Relaxed structures from a DFT study of the aqueous equilibrium [Ba(H2O)9]²⁺ + C5H7O2⁻ ⇌ [Ba(C5H7O2)(H2O)6]⁺ + 3 H2O; ligand, in any protonation state: acetylacetonate

They can include metastable forms and fragments. Learned potentials proposed many of the starting structures.

A dissolved species (1 Ba, 5 C, 21 H and 9 O atoms, charge +1, singlet), relaxed in B3LYP-D4 in a continuum of water:
36
pbc="F F F"
Ba 0.863 0.884 0.521
C -1.623 -0.971 -3.399
C -1.353 -0.831 -1.917
O -0.891 0.288 -1.525
C -1.625 -1.938 -1.078
C -1.497 -1.988 0.332
C -1.916 -3.252 1.049
O -1.049 -1.041 1.053
H -0.691 -0.773 -3.955
H -2.352 -0.204 -3.708
H -2.005 -1.963 -3.674
H -2.028 -2.828 -1.561
H -2.716 -3.01 1.768
H -1.063 -3.636 1.632
H -2.271 -4.035 0.365
O 1.752 2.388 2.768
O -1.426 2.237 1.681
O 1.718 -1.643 -0.523
O 0.958 -0.915 2.827
O 3.655 1.201 0.293
O 0.296 3.625 -0.105
O 1.494 1.29 -2.321
H 1.73 3.357 2.75
H 1.505 2.153 3.676
H -2.31 1.868 1.531
H -1.419 2.49 2.617
H 2.389 -1.664 -1.223
H 0.952 -2.103 -0.906
H 0.093 -1.206 2.453
H 0.762 -0.611 3.726
H 4.185 0.871 -0.449
H 4.27 1.241 1.042
H -0.551 3.614 0.377
H 0.076 3.918 -1.002
H 1.531 2.182 -2.698
H 0.557 1.006 -2.416

A dissolved species (1 Ba, 5 C, 19 H and 8 O atoms, charge +1, singlet), relaxed in B3LYP-D4 in a continuum of water:
33
pbc="F F F"
Ba 1.218 -0.505 -0.628
C -3.344 1.319 -1.719
C -2.228 0.909 -0.781
O -1.207 0.371 -1.309
C -2.401 1.15 0.606
C -1.501 0.823 1.639
C -1.873 1.164 3.064
O -0.375 0.244 1.469
H -2.942 2.005 -2.483
H -4.184 1.804 -1.203
H -3.714 0.427 -2.251
H -3.332 1.632 0.905
H -1.89 0.239 3.665
H -2.847 1.665 3.145
H -1.094 1.814 3.496
O 0.322 -2.33 -2.583
O 2.145 0.518 -3.077
O 0.033 -2.513 1.052
O 2.205 0.194 2.133
O 3.211 -2.497 -0.532
O 2.413 1.998 -0.048
H 0.618 -3.254 -2.601
H -0.62 -2.368 -2.813
H 1.855 0.16 -3.931
H 2.295 1.462 -3.24
H -0.319 -1.812 1.632
H 0.508 -3.118 1.643
H 1.233 0.256 2.28
H 2.545 -0.387 2.829
H 3.297 -3.148 0.182
H 4.097 -2.439 -0.923
H 2.703 1.799 0.861
H 3.174 2.417 -0.478

A dissolved species (1 Ba, 5 C, 17 H and 7 O atoms, charge +1, singlet), relaxed in B3LYP-D4 in a continuum of water:
30
pbc="F F F"
Ba 0.086 0.304 -1.536
C -2.705 0.038 2.632
C -1.419 -0.054 1.835
O -1.48 0.289 0.614
C -0.253 -0.507 2.501
C 1.035 -0.649 1.944
C 2.162 -1.121 2.836
O 1.334 -0.404 0.728
H -2.586 -0.278 3.677
H -3.474 -0.588 2.149
H -3.073 1.077 2.606
H -0.36 -0.76 3.556
H 2.958 -0.359 2.847
H 1.838 -1.319 3.866
H 2.601 -2.039 2.41
O 0.896 -1.122 -3.805
O -1.609 -1.9 -1.828
O 2.979 0.022 -1.349
O -1.999 1.988 -2.336
O 1.083 2.912 -1.449
H 0.359 -1.638 -4.425
H 1.812 -1.245 -4.101
H -2.418 -2.026 -1.308
H -1.701 -2.495 -2.588
H 3.581 0.781 -1.35
H 2.779 -0.154 -0.402
H -2.014 2.557 -3.121
H -2.932 1.827 -2.125
H 0.549 3.712 -1.326
H 1.973 3.154 -1.151

A dissolved species (1 Ba, 5 C, 23 H and 10 O atoms, charge +1, singlet), relaxed in B3LYP-D4 in a continuum of water:
39
pbc="F F F"
Ba -0.594 -1.012 -0.372
C 0.859 1.232 3.099
C 0.763 1.732 1.672
O -0.269 1.359 1.014
C 1.812 2.528 1.177
C 1.899 3.211 -0.079
C 0.793 3.118 -1.107
O 2.906 3.918 -0.352
H 1.778 1.552 3.608
H 0.805 0.131 3.103
H -0.013 1.6 3.666
H 2.642 2.721 1.86
H 1.028 3.765 -1.963
H 0.678 2.081 -1.455
H -0.173 3.414 -0.672
O -0.236 -0.101 -3.029
O -2.337 1.306 -0.721
O -2.579 -1.149 1.741
O -1.58 -3.551 0.634
O 2.223 -0.289 -0.295
O 1.192 -2.111 1.595
O -2.686 -1.997 -1.986
O 0.898 -2.94 -1.822
H -0.087 0.837 -3.223
H 0.409 -0.571 -3.581
H -2.341 1.813 -1.545
H -1.667 1.74 -0.152
H -2.334 -0.753 2.592
H -3.464 -0.798 1.554
H -2.203 -3.093 1.23
H -2.133 -4.128 0.086
H 2.365 0.591 0.107
H 2.837 -0.333 -1.043
H 1.972 -1.701 1.178
H 1.381 -3.062 1.61
H -3.089 -1.468 -2.692
H -3.408 -2.546 -1.644
H 1.509 -3.521 -1.342
H 0.447 -3.525 -2.45

A dissolved species with 12 outer waters (1 Ba, 5 C, 45 H and 21 O atoms, charge +1, singlet), relaxed in B3LYP-D4 in a continuum of water:
72
pbc="F F F"
Ba 0.309 0.6 -0.921
C -2.119 -1.067 -4.998
C -1.767 -1.091 -3.528
O -1.358 0 -3.02
C -1.908 -2.313 -2.823
C -1.653 -2.537 -1.458
C -1.858 -3.922 -0.895
O -1.261 -1.638 -0.631
H -1.232 -0.756 -5.574
H -2.899 -0.307 -5.171
H -2.47 -2.038 -5.371
H -2.259 -3.169 -3.399
H -2.562 -3.87 -0.049
H -0.9 -4.292 -0.492
H -2.234 -4.634 -1.641
O 1.498 0.874 1.666
O -1.981 1.594 0.461
O 1.617 -1.687 -1.989
O 0.01 -2.308 1.652
O 3.124 1.237 -1.316
O 0.424 3.438 -0.704
O 0.788 1.431 -3.708
H 1.469 1.838 1.866
H 0.925 0.454 2.346
H -2.603 0.84 0.625
H -1.778 1.952 1.356
H 2.323 -1.368 -2.582
H 2.057 -2.08 -1.198
H -0.521 -2.114 0.835
H -0.117 -1.528 2.229
H 3.358 0.748 -2.135
H 3.601 0.797 -0.578
H -0.441 3.784 -1.019
H 1.146 3.777 -1.283
H 0.711 2.343 -4.027
H -0.095 1.014 -3.839
O -2.262 3.711 -1.27
H -2.786 4.426 -0.88
H -2.327 2.961 -0.631
O -1.235 2.484 2.977
H -1.799 3.061 3.513
H -0.442 3.018 2.724
O -0.412 -0.094 3.451
H 0.005 -0.203 4.339
H -0.758 0.829 3.412
O 3.102 -0.058 -3.761
H 3.67 -0.017 -4.544
H 2.303 0.483 -3.964
O 2.739 3.847 -2.092
H 3.365 4.47 -1.695
H 3.018 2.956 -1.77
O -3.426 -0.689 0.849
H -3.289 -0.968 1.787
H -2.706 -1.137 0.355
O -2.885 -1.458 3.455
H -2.608 -2.396 3.347
H -2.032 -0.975 3.527
O 1.01 3.573 1.917
H 0.807 3.667 0.948
H 1.557 4.332 2.166
O 3.878 -0.143 0.97
H 3.071 0.257 1.387
H 4.605 -0.006 1.596
O -1.781 -3.984 2.908
H -1.366 -4.401 3.677
H -1.054 -3.483 2.461
O 0.764 -0.522 5.902
H 1.039 0.291 6.354
H 1.585 -1.028 5.792
O 2.537 -2.566 0.457
H 3.082 -1.788 0.706
H 1.688 -2.453 0.944

A dissolved species with 12 outer waters (1 Ba, 5 C, 41 H and 19 O atoms, charge +1, singlet), relaxed in B3LYP-D4 in a continuum of water:
66
pbc="F F F"
Ba -0.202 -0.433 0.499
C -3.617 0.659 4.052
C -2.217 0.378 3.551
O -2.121 -0.233 2.436
C -1.125 0.81 4.334
C 0.248 0.653 4.043
C 1.256 1.166 5.046
O 0.714 0.107 2.989
H -3.628 1.135 5.041
H -4.188 -0.283 4.091
H -4.129 1.317 3.33
H -1.368 1.308 5.273
H 1.911 1.906 4.557
H 0.786 1.625 5.925
H 1.901 0.334 5.373
O 0.657 -0.6 -2.198
O -2.194 -2.22 -0.319
O 2.453 -1.382 0.32
O -2.295 1.339 -0.288
O 0.805 2.163 0.199
H 0.071 -0.374 -2.957
H 1.506 -0.129 -2.311
H -3.052 -1.798 -0.111
H -2.202 -2.412 -1.289
H 2.927 -1.109 1.141
H 2.527 -2.362 0.213
H -2.317 1.631 -1.23
H -3.132 0.862 -0.111
H 0.22 2.752 0.728
H 1.738 2.304 0.48
O 3.389 -0.02 2.503
H 3.543 0.763 1.933
H 2.439 0.064 2.778
O 2.285 -4.047 -0.252
H 1.755 -3.873 -1.072
H 3.093 -4.485 -0.559
O -1.923 -2.765 -3.006
H -1.006 -3.098 -2.879
H -1.798 -1.881 -3.416
O -1.321 -0.217 -4.06
H -1.146 -0.108 -5.006
H -1.668 0.654 -3.744
O -1.381 3.308 1.415
H -1.852 2.675 0.821
H -1.662 4.188 1.123
O 0.782 -3.334 -2.429
H 1.268 -3.57 -3.254
H 0.849 -2.35 -2.357
O 2.146 -4.087 -4.723
H 1.645 -3.9 -5.533
H 2.981 -3.606 -4.84
O 3.247 0.369 -1.582
H 4.024 0.087 -2.088
H 3.066 -0.365 -0.938
O -4.152 -0.486 0.72
H -5.049 -0.465 1.083
H -3.529 -0.414 1.496
O 0.547 2.919 -2.412
H 1.148 2.354 -2.92
H 0.677 2.643 -1.469
O 3.521 2.067 0.584
H 3.584 1.565 -0.264
H 4.127 2.818 0.499
O -1.985 2.138 -2.892
H -1.065 2.504 -2.771
H -2.509 2.845 -3.296
